Relaxed structures: amorphous Si65Ta21La14 oxide

A learned potential made each cell by melting and quenching, and set its density. DFT then relaxed only the atoms.

A cell of the glass (La4O55Si17Ta6), relaxed in r2SCAN:
82
Lattice="10.8105 0 0 0 10.8105 0 0 0 10.8105" pbc="T T T"
O 9.345 3.083 0.212
O 2.797 0.902 0.273
O 6.936 1.955 0.251
O 2.253 9.13 0.27
O 10.268 9.378 0.344
Si 7.76 3.327 0.354
O 0.876 4.232 0.473
Ta 0.772 7.969 0.638
O 5.886 7.645 0.653
O 3.647 3.884 0.877
O 1.924 6.492 1.014
Si 10.656 3.253 1.151
O 0.539 1.877 1.585
O 7.546 3.796 1.954
Ta 2.306 1.159 2.081
Si 6.098 7.267 2.222
O 10.407 7.46 2.154
O 5.73 5.753 2.494
O 4.134 0.399 2.598
O 10.08 3.982 2.59
O 7.681 7.551 2.576
La 4.922 3.739 2.863
O 1.407 10.585 3.016
O 2.657 2.646 3.121
Si 9.158 7.915 3.112
O 5.071 8.228 3.088
O 6.859 0.006 3.198
Si 8.605 3.608 3.216
O 9.293 9.532 3.28
O 8.661 2.044 3.56
Si 5.335 0.33 3.677
Ta 8.567 0.235 4.134
La 1.342 4.501 4.199
O 3.6 5.101 4.326
O 5.397 1.768 4.444
Si 4.338 8.547 4.501
O 2.762 8.91 4.52
O 8.294 4.412 4.603
O 9.329 7.337 4.638
O 5.042 10.017 4.915
Ta 1.292 10.209 4.874
O 10.446 0.504 5.014
O 0.91 6.425 5.127
O 5.903 4.86 5.389
O 4.641 7.288 5.52
Si 4.471 5.663 5.562
Si 10.588 7.36 5.691
O 7.862 0.105 5.819
O 0.331 8.899 5.807
O 2.407 0.489 5.935
Si 7.313 4.3 5.976
O 1.55 3.89 6.335
O 7.35 2.773 6.457
La 5.693 1.122 6.697
O 3.865 5.108 6.964
O 10.132 6.99 7.207
O 7.649 5.143 7.338
Si 2.329 1.188 7.432
La 9.425 1.33 7.403
O 3.419 2.451 7.414
Si 2.724 4.015 7.404
O 0.856 1.522 7.804
O 3.124 0.072 8.374
O 6.944 0.894 8.606
Si 9.843 7.334 8.751
O 2.336 4.354 8.932
Si 7.472 5.557 8.916
O 9.145 8.785 8.887
O 6.289 6.645 9.035
O 9.695 0.486 9.362
O 8.884 6.188 9.36
O 4.478 8.626 9.486
O 0.356 7.279 9.726
O 7.236 4.333 9.998
Si 5.175 7.27 10.059
Si 9.233 9.948 10.059
Ta 3.542 10.215 10.093
Si 6.754 0.582 10.18
O 4.019 6.169 10.189
O 5.227 0.132 10.494
Ta 2.607 4.999 10.73
O 7.752 10.221 10.696

A cell of the glass (La3O53Si18Ta5), relaxed in r2SCAN:
79
Lattice="10.6585 0 0 0 10.6585 0 0 0 10.6585" pbc="T T T"
Si 0.503 9.031 0.049
O 9.537 9.252 0.195
O 4.049 8.806 0.325
O 2.303 5.802 0.391
O 10.18 6.032 0.355
Ta 7.578 9.783 0.449
Si 2.206 0.905 0.616
Si 6.71 6.313 0.886
O 7.451 7.761 0.855
O 6.089 0.098 1.266
O 5.204 6.259 1.323
O 0.961 8.313 1.437
O 1.134 1.726 1.509
O 3.4 0.509 1.631
La 3.301 7.348 1.845
La 9.576 7.4 2.14
O 7.556 5.657 2.216
Si 4.876 0.421 2.27
O 8.13 9.643 2.434
O 9.536 1.104 2.789
Si 0.378 1.652 2.927
O 5.139 1.82 3.086
O 4.826 9.841 3.334
Si 8.507 0.097 3.536
O 0.361 3.19 3.5
Si 7.138 5.273 3.746
O 6.943 3.68 3.829
O 1.085 0.712 4.043
O 7.354 1.041 4.135
Si 6.273 2.236 4.163
O 0.115 7.861 4.231
O 3.174 8.011 4.237
O 2.387 5.141 4.349
O 5.858 6.077 4.375
O 8.426 5.841 4.631
Si 4.186 9.186 4.652
O 9.069 9.909 4.806
Ta 1.438 3.701 4.962
Si 10.127 8.826 5.347
O 2.647 2.351 5.403
O 5.365 8.475 5.518
O 3.373 10.294 5.537
O 5.686 2.343 5.659
La 1.854 6.904 5.833
Si 5.642 6.899 5.78
Ta 1.796 0.61 5.869
O 0.666 9.623 6.13
O 0.619 4.895 6.217
Si 8.501 6.366 6.209
O 0.241 2.398 6.385
O 9.466 7.678 6.364
O 4.391 6.243 6.61
O 7.003 6.792 6.637
O 8.943 5.133 7.154
Si 5.793 2.491 7.25
Ta 10.175 3.72 7.574
O 2.136 0.861 7.71
O 6.336 3.998 7.661
O 6.854 1.437 7.896
O 4.349 2.237 7.933
O 2.401 6.273 8.184
Si 4.009 6.324 8.252
O 4.583 7.779 8.623
Si 3.418 1.135 8.667
O 8.967 2.727 8.653
O 0.586 4.373 8.91
O 4.202 10.404 8.856
O 4.661 5.128 9.13
Si 7.636 1.962 9.235
Si 6.152 4.454 9.252
O 0.805 7.98 9.492
Si 4.773 9.071 9.6
O 6.395 9.295 9.721
Ta 0.975 6.069 9.891
O 6.592 3.027 9.964
O 2.883 1.754 10.07
O 7.007 5.541 10.118
O 8.069 0.775 10.222
O 1.375 10.384 10.54

A cell of the glass (La4O55Si17Ta6), relaxed in r2SCAN:
82
Lattice="10.8105 0 0 0 10.8105 0 0 0 10.8105" pbc="T T T"
O 5.572 7.219 0.164
O 3.464 8.704 0.496
Ta 1.635 9.494 0.605
O 8.281 2.538 0.704
O 2.635 0.546 0.822
Si 2.271 4.805 0.774
O 3.395 5.978 0.844
O 2.881 3.297 0.869
Si 4.254 7.366 1.041
O 8.504 10.158 1.317
O 0.31 10.336 1.684
Si 2.845 1.902 1.753
O 1.605 8.041 1.991
O 1.327 5.157 2.095
O 9.88 7.375 2.245
Si 8.294 2.298 2.27
Si 9.658 10.511 2.372
O 4.288 1.71 2.465
O 4.64 7.686 2.611
O 6.855 1.72 2.717
O 7.23 8.158 2.733
O 5.491 10.212 2.661
O 9.442 1.249 2.779
O 1.727 2.182 2.859
Ta 0.735 6.723 2.942
O 8.582 3.707 3.032
Si 5.533 0.957 3.164
Si 5.762 8.703 3.208
Ta 8.705 7.595 3.749
O 9.454 9.502 3.658
O 9.926 5.797 3.992
Si 9.457 4.24 4.271
Si 1.163 2.287 4.379
O 10.782 3.392 4.47
O 7.421 6.389 4.633
O 1.345 7.266 4.661
O 0.69 0.855 4.819
O 5.471 1.009 4.787
O 5.886 8.796 4.822
O 2.309 3.003 5.33
O 8.07 0.552 5.571
O 8.523 4.246 5.602
O 9.454 7.914 5.594
O 3.686 7.783 5.751
Si 7.421 5.405 5.921
Si 6.583 0.853 5.985
Si 2.251 7.126 6.027
La 10.077 10.409 5.95
O 2.403 5.548 6.254
O 6.043 4.835 6.481
Si 2.321 3.975 6.614
Ta 5.065 8.849 6.571
O 6.626 2.243 6.852
Si 9.53 7.087 6.988
O 5.995 10.513 6.99
O 10.634 5.951 7.223
O 8.084 6.326 7.154
O 1.677 7.99 7.313
O 1.032 10.571 7.32
O 3.646 3.691 7.494
O 1.104 3.724 7.64
O 3.624 9.731 7.612
Ta 5.457 3.402 7.8
O 5.794 7.777 7.81
Si 2.011 9.513 7.906
O 9.726 8.273 8.099
Ta 0.038 4.792 8.811
O 5.234 1.936 9.03
O 9.53 3.621 8.987
O 6.419 4.269 9.125
La 6.929 6.48 9.447
La 7.88 1.988 9.455
O 2.077 9.82 9.525
O 9.053 0.03 9.584
O 9.722 6.265 9.713
Si 9.845 7.877 9.702
La 4.47 10.745 9.776
O 1.348 4.905 10.25
O 8.391 8.367 10.287
O 6.608 10.438 10.336
O 0.275 8.437 10.515
Si 8.132 9.984 10.574

A cell of the glass (La4O55Si17Ta6), relaxed in r2SCAN:
82
Lattice="10.8105 0 0 0 10.8105 0 0 0 10.8105" pbc="T T T"
O 4.486 3.477 0.076
O 3.511 7.51 0.125
Si 9.018 1.693 0.217
O 6.692 4.893 0.458
O 2.242 5.171 0.783
O 7.511 1.855 0.869
Ta 8.36 5.688 0.862
Si 5.321 4.347 1.129
O 3.796 9.969 1.169
O 10.293 6.019 1.303
Si 3.171 6.433 1.314
O 9.967 0.998 1.379
Si 2.04 3.634 1.365
O 8.637 9.606 1.536
Si 10.18 10.179 1.46
O 4.554 5.64 1.735
O 7.736 7.174 1.795
O 0.525 3.648 1.974
O 6.084 9.127 2.057
Si 6.649 1.993 2.211
O 5.487 0.873 2.272
O 8.78 4.398 2.252
Si 7.603 8.703 2.339
Si 4.893 10.183 2.329
O 5.837 3.406 2.377
Si 10.359 4.845 2.435
O 3.048 3.152 2.47
O 2.504 7.174 2.556
O 0.207 9.594 2.691
O 7.543 1.865 3.555
O 4.301 9.933 3.811
O 7.895 8.781 3.935
O 10.786 5.312 3.952
La 1.199 8.091 4.061
La 3.718 3.372 4.531
O 8.738 3.907 4.988
O 1.456 3.034 5.151
O 3.033 5.55 5.233
Ta 8.148 2.145 5.304
Si 3.734 10.393 5.265
Si 8.276 9.413 5.363
O 2.212 9.821 5.404
O 8.28 0.19 5.461
O 3.628 1.183 5.468
Ta 10.663 3.961 5.46
O 9.712 8.751 5.81
O 10.015 2.082 5.937
O 6.654 2.658 6.36
O 4.894 7.125 6.377
Si 3.847 5.883 6.546
O 7.251 8.906 6.516
O 4.662 9.78 6.465
La 1.364 1.056 6.631
O 4.82 4.553 6.787
O 0.037 4.595 7.121
O 0.706 7.648 7.101
Si 9.934 8.025 7.289
O 8.97 6.716 7.364
Ta 5.691 8.456 7.409
Si 5.999 3.655 7.507
O 2.935 6.311 7.823
O 7.229 4.623 7.97
O 2.408 2.774 8.223
Si 7.864 6.076 8.394
Si 1.703 7.257 8.37
O 0.409 0.328 8.484
O 5.229 2.703 8.546
O 6.644 7.118 8.48
O 9.621 9.051 8.5
O 2.313 8.702 8.886
O 5.129 9.118 9.163
O 0.852 6.473 9.432
Si 10.167 10.345 9.382
La 0.431 4.276 9.469
Ta 3.577 2.318 9.568
O 3.497 0.453 9.661
O 8.949 0.552 9.825
O 8.704 5.883 9.781
Ta 3.594 9.291 10.169
O 9.521 3.111 10.476
O 2.011 2.753 10.795
O 10.777 9.759 10.793

A cell of the glass (La3O53Si18Ta5), relaxed in r2SCAN:
79
Lattice="10.6585 0 0 0 10.6585 0 0 0 10.6585" pbc="T T T"
Si 0.722 3.461 0.434
O 2.385 3.478 0.417
O 7.999 5.888 0.401
Si 0.625 6.428 0.38
O 2.25 6.504 0.568
O 8.119 8.477 0.563
Si 9.673 8.858 0.564
O 0.216 4.952 0.889
O 10.569 7.638 1.188
O 9.77 10.358 1.154
Si 2.97 9.741 1.322
O 0.304 2.301 1.415
O 4.137 5.005 1.401
O 1.768 0.101 1.515
O 4.53 2.354 1.542
Ta 6.961 7.123 1.54
Si 3.469 3.544 1.644
O 4.434 10.394 1.585
O 6.743 1.043 1.943
Si 5.122 1.028 2.241
Ta 3.434 6.776 2.177
O 5.132 7.407 2.221
O 2.707 8.508 2.356
Ta 0.187 0.694 2.542
O 6.825 5.482 2.653
O 9.213 1.607 3.038
O 7.475 8.284 3.027
O 2.761 3.516 3.089
Si 7.649 1.499 3.279
O 10.328 9.713 3.625
O 7.056 2.938 3.708
O 2.987 6.013 3.812
O 4.919 1 3.857
Si 6.563 4.494 3.931
O 1.286 1.065 4.069
O 7.511 0.18 4.234
O 4.953 4.362 4.308
Si 3.346 4.471 4.277
Si 7.2 9.235 4.302
O 5.609 9.183 4.666
O 10.466 7.096 4.899
Si 4.818 10.557 5.076
O 7.328 5.1 5.196
O 3.243 10.287 5.245
Ta 10.174 8.82 5.26
Si 1.854 0.447 5.47
O 8.215 8.688 5.477
O 2.508 4.152 5.585
O 0.809 10.029 6.063
O 5.504 0.369 6.473
O 2.128 1.678 6.482
La 8.706 6.131 6.487
Si 1.927 3.249 6.81
O 0.307 3.532 6.984
O 10.082 8.027 7.303
Si 5.503 10.509 8.023
O 2.732 3.727 8.094
O 9.272 1.742 8.271
Si 9.992 3.151 8.255
O 8.875 4.407 8.258
O 6.987 6.494 8.325
O 1.845 8.423 8.325
O 6.346 9.087 8.288
O 3.937 10.106 8.292
O 4.309 7.509 8.633
Si 0.285 8.09 8.639
Si 6.009 7.632 8.934
Si 3.28 8.802 8.942
O 6.147 0.889 9.026
O 0.33 6.629 9.435
La 3.659 5.12 9.454
O 0.276 3.286 9.572
O 5.738 4.362 9.569
Ta 7.534 4.671 9.736
O 10.224 9.107 9.687
La 8.131 0.905 10.053
O 8.049 3.129 10.546
O 5.895 7.419 10.541
O 3.078 9.056 10.517

A cell of the glass (La4O55Si17Ta6), relaxed in r2SCAN:
82
Lattice="10.8105 0 0 0 10.8105 0 0 0 10.8105" pbc="T T T"
Si 0.661 10.457 0.44
Si 6.651 3.119 0.506
O 7.7 4.345 0.457
O 1.583 5.57 0.89
O 0.657 1.119 1.043
O 2.549 2.956 1.063
O 5.262 3.626 1.12
Ta 3.612 4.651 1.164
O 9.745 5.829 1.209
O 7.39 1.909 1.282
O 6.158 8.611 1.367
O 0.092 9.482 1.621
O 0.055 3.511 1.713
Si 0.294 5.132 1.737
Si 8.294 5.21 1.712
Si 1.263 2.39 1.809
O 7.278 6.411 1.994
O 4.09 6.162 2.053
Si 7.515 1.052 2.631
Si 6.765 7.781 2.67
O 6.205 0.055 2.787
O 8.974 0.413 2.775
O 8.53 4.326 3.034
O 8.139 8.65 3.007
Ta 9.807 9.412 3.186
O 3.142 4.164 3.345
O 1.354 2.151 3.43
O 0.456 5.345 3.353
O 4.3 1.761 3.71
O 10.584 7.806 3.828
O 5.827 7.582 3.92
Si 5.637 0.969 4.034
O 7.037 1.909 3.989
La 10.006 3.312 4.325
La 4.044 6.151 4.447
Si 0.449 6.51 4.536
Ta 2.968 2.778 4.646
O 10.282 10.223 4.854
O 1.92 6.769 5.042
O 5.422 0.172 5.406
O 10.196 5.792 5.579
O 1.304 3.395 5.814
O 4.034 3.827 5.829
O 2.847 1.122 5.894
O 7.889 10.461 5.876
Si 9.456 10.647 6.167
O 9.729 1.455 6.348
O 8.107 7.357 6.621
Si 6.434 10.56 6.569
O 8.874 3.775 6.748
O 4.927 6.429 7.071
Ta 9.015 5.741 7.183
O 6.02 9.152 7.203
Si 2.534 0.917 7.441
Si 1.5 3.55 7.426
O 9.781 9.782 7.484
Si 9.526 2.529 7.576
Ta 6.477 7.311 7.635
O 6.423 0.955 7.682
O 1.056 0.338 7.751
O 2.142 4.95 7.86
O 2.614 2.476 8.033
O 7.238 5.497 8.037
La 4.611 4.299 8.099
O 0.103 3.119 8.159
O 3.471 0.024 8.419
Si 0.287 9.882 8.439
O 10.17 6.07 8.499
O 1.169 8.565 8.537
O 8.665 1.831 8.742
Si 7.184 1.237 9.093
La 1.644 6.558 9.419
O 6.674 7.821 9.454
O 6.388 2.507 9.79
O 4.192 8.64 9.759
Si 3.503 10.127 9.882
O 10.561 10.32 9.926
O 7.239 10.649 9.923
O 3.736 5.146 10.124
Ta 5.961 9.274 10.485
O 4.739 10.792 10.702
O 2.17 10.067 10.788
